Relaxed structures: Zn0.125Cd0.875Se/Zn0.0625Cd0.9375Se on Zn0.25Cd0.75Se(001)

Each layer is strained to the substrate's lattice, and an alloy is one quasirandom cell.

Bulk Zn0.0625Cd0.9375Se, strained in its (001) plane (Zn0.0625Cd0.9375Se), relaxed in r2SCAN+rVV10:
{"group": "P-4m2", "cell": {"a": 8.482, "c": 12.431}, "sites": [["Cd", "1a", 0, 0, 0], ["Cd", "1c", 0.5, 0.5, 0.5], ["Cd", "1d", 0, 0, 0.5], ["Cd", "2g", 0, 0.5, 0.0008], ["Cd", "2g", 0, 0.5, 0.4994], ["Cd", "8l", 0.252, 0.2536, 0.247], ["Se", "4j", 0, 0.2501, 0.8751], ["Se", "4j", 0, 0.2509, 0.3723], ["Se", "4k", 0.2501, 0.5, 0.6253], ["Se", "4k", 0.2634, 0.5, 0.1162], ["Zn", "1b", 0.5, 0.5, 0]]}

A superlattice of the two layers (42 Cd, 48 Se and 6 Zn atoms), relaxed in r2SCAN:
96
Lattice="8.4825 0 0 0 8.4825 0 0 0 37.0615" pbc="T T T"
Cd 4.282 4.215 0.702
Cd 8.451 4.224 0.749
Cd 4.277 0.026 0.769
Zn 8.454 0.035 0.792
Se 2.018 0.01 2.166
Se 2.141 4.24 2.237
Se 6.468 0.117 2.282
Se 6.351 4.123 2.357
Cd 2.117 2.104 3.78
Zn 6.385 2.103 3.78
Cd 2.108 6.386 3.759
Cd 6.376 6.381 3.756
Se 4.36 2.107 5.214
Se 8.379 2.122 5.238
Se 0.002 6.358 5.338
Se 4.241 6.364 5.313
Cd 4.259 0.022 6.852
Cd 8.468 0.027 6.857
Cd 4.263 4.209 6.855
Cd 8.471 4.212 6.866
Se 2.123 0.006 8.414
Se 2.12 4.237 8.437
Se 6.362 8.481 8.442
Se 6.371 4.241 8.464
Cd 2.1 2.109 10.011
Cd 6.386 2.108 10.02
Cd 2.097 6.377 10.026
Cd 6.382 6.374 10.03
Se 4.243 2.139 11.549
Se 0.002 2.018 11.626
Se 4.247 6.342 11.582
Se 8.471 6.472 11.659
Cd 4.272 0.016 13.111
Zn 8.462 0.025 13.078
Cd 8.462 4.229 13.093
Cd 4.277 4.222 13.169
Se 2.001 0.005 14.483
Se 6.489 0.11 14.583
Se 2.099 4.242 14.657
Se 6.402 4.126 14.754
Cd 2.067 2.063 16.144
Zn 6.425 2.062 16.122
Cd 2.057 6.425 16.129
Cd 6.421 6.415 16.11
Se 4.362 2.081 17.489
Se 4.243 6.381 17.6
Se 8.368 1.991 17.662
Se 8.475 6.482 17.775
Cd 4.266 4.2 19.083
Cd 8.458 4.206 19.136
Cd 4.26 0.025 19.153
Zn 8.452 0.023 19.183
Se 2.013 0.028 20.58
Se 6.461 0.008 20.637
Se 2.138 4.218 20.655
Se 6.344 4.233 20.711
Cd 2.106 2.101 22.234
Cd 2.106 6.384 22.18
Cd 6.371 6.382 22.24
Cd 6.372 2.1 22.257
Se 0.005 2.122 23.832
Se 4.232 2.115 23.81
Se 0.015 6.361 23.806
Se 4.222 6.368 23.786
Cd 0.002 4.249 25.396
Cd 4.235 4.248 25.391
Cd 0.003 8.475 25.39
Cd 4.236 8.475 25.385
Se 2.12 0 26.964
Se 2.112 4.242 26.985
Se 6.367 4.243 26.979
Se 6.36 8.481 26.957
Cd 2.095 2.108 28.555
Cd 6.384 2.108 28.554
Cd 2.095 6.374 28.553
Cd 6.385 6.374 28.552
Se 4.239 2.14 30.098
Se 4.239 6.344 30.091
Se 0 2.015 30.179
Se 0 6.468 30.172
Cd 0.006 4.246 31.626
Zn 0.003 8.479 31.612
Cd 4.232 8.479 31.639
Cd 4.232 4.247 31.696
Se 1.994 8.467 33.075
Se 6.482 8.475 33.05
Se 2.091 4.261 33.248
Se 6.388 4.251 33.223
Cd 2.059 2.064 34.716
Cd 6.42 2.062 34.697
Cd 6.417 6.424 34.726
Cd 2.054 6.425 34.778
Se 4.248 2.092 36.193
Se 4.259 6.388 36.251
Se 8.472 2.001 36.365
Se 8.45 6.493 36.423
